CdZnPBr (Pmm2)

CdZnPBr was derived from CdZnPI (Pmm2; itself a randomly generated crystal) by replacing I by Br.

How was it computed?
Structure relaxed by PBEsol in the program VASP. Also run on that structure: G0W0@LDA (ABINIT). Relaxed separately: the machine-learned potential PET-OMAD-S.

Computing times, on virtual CPUs of a shared server
Method | k-points | One run
PBEsol (VASP) | 8×7×5 | not given
SCAN (GPAW) | 8×7×5 | 3.2 min on 4 CPUs
HSE06@PBE (GPAW) | 4×4×3 | 1.7 min on 2 CPUs
G0W0@LDA (ABINIT) | 4×3×2 | not given
PET-OMAD-S | n/a | under 1 s on 1 CPU
One run is the wall time to compute the 4-atom cell from scratch, at fixed geometry with those k-points, plus any analysis of its bands, orbitals and charges, which differs between methods.

The G0W0@LDA gap is rough, as its k-mesh is coarse. The formation energy's elemental references include the Br2 molecule and orthorhombic P.

Where are the atoms?
data_CdZnPBr
_symmetry_space_group_name_H-M 'Pmm2'
_symmetry_Int_Tables_number 25
_cell_length_a 4.084
_cell_length_b 4.347
_cell_length_c 5.761
_cell_angle_alpha 90
_cell_angle_beta 90
_cell_angle_gamma 90
loop_
_atom_site_label
_atom_site_fract_x
_atom_site_fract_y
_atom_site_fract_z
P1 0.5 0 0.3336
Zn1 0 0 0.5093
Cd1 0.5 0.5 0.1299
Br1 0 0.5 0.791

Zn has 2 Br at 2.71 and 2 P at 2.28 Å; Cd has 2 Br at 2.83 and 2 P at 2.47 Å.

What does the calculation predict?
Property | Method and value
Band gap (eV) | PBEsol gives 1.08, G0W0@LDA gives 2.04
Formation energy (eV/atom) | PBEsol gives −0.405, PET-OMAD-S gives −0.408
Volume per atom (Å³) | PBEsol gives 25.57, PET-OMAD-S gives 25.55
Bulk modulus (GPa) | PBEsol gives 45, PET-OMAD-S gives 44
Harmonic-mean electron mass (m_e) | PBEsol gives 0.137

In PBEsol the gap is indirect; the valence edge is mainly P p and Cd p.

What is known of its stability?
At 0 K, PBEsol finds no imaginary vibration at the zone centre.